Relaxed crystal structures

FeBrCl2 (C2/c), relaxed in r2SCAN+U+rVV10:
{"group": "C2/c", "cell": {"a": 11.86, "b": 6.483, "c": 6.643, "beta": 123.61}, "sites": [["Fe", "4e", 0, 0.0946, 0.25], ["Br", "4e", 0, 0.4475, 0.25], ["Cl", "8f", 0.1576, 0.0432, 0.6865]]}

MnFe2Cl8 (C2/m), relaxed in r2SCAN+U+rVV10:
{"group": "C2/m", "cell": {"a": 12.679, "b": 7.42, "c": 6.017, "beta": 93.77}, "sites": [["Mn", "2a", 0, 0, 0], ["Fe", "4i", 0.1768, 0, 0.6258], ["Cl", "4i", 0.1677, 0, 0.2545], ["Cl", "4i", 0.3408, 0, 0.7394], ["Cl", "8j", 0.0864, 0.231, 0.7609]]}

MnFe2Cl8 (C2/m), relaxed in r2SCAN+U+rVV10:
{"group": "C2/m", "cell": {"a": 12.472, "b": 7.05, "c": 5.755, "beta": 89.84}, "sites": [["Mn", "2a", 0, 0, 0], ["Fe", "4e", 0.25, 0.25, 0], ["Cl", "4i", 0.173, 0, 0.2505], ["Cl", "4i", 0.6735, 0, 0.2311], ["Cl", "8j", 0.4051, 0.2539, 0.2288]]}

ZnFe2Cl8 (C2/m), relaxed in r2SCAN+U+rVV10:
{"group": "C2/m", "cell": {"a": 12.181, "b": 7.021, "c": 5.755, "beta": 89.46}, "sites": [["Zn", "2a", 0, 0, 0], ["Fe", "4e", 0.25, 0.25, 0], ["Cl", "4i", 0.1714, 0, 0.2502], ["Cl", "4i", 0.6708, 0, 0.2308], ["Cl", "8j", 0.4088, 0.2583, 0.227]]}

CaFe2Cl8 (C2/c), relaxed in r2SCAN+U+rVV10:
{"group": "C2/c", "cell": {"a": 17.661, "b": 7.603, "c": 12.302, "beta": 133.27}, "sites": [["Ca", "4e", 0, 0.0363, 0.25], ["Fe", "8f", 0.0953, 0.2711, 0.0364], ["Cl", "8f", 0.0681, 0.2318, 0.682], ["Cl", "8f", 0.098, 0.2791, 0.2206], ["Cl", "8f", 0.1648, 0.5067, 0.0403], ["Cl", "8f", 0.1709, 0.028, 0.0453]]}
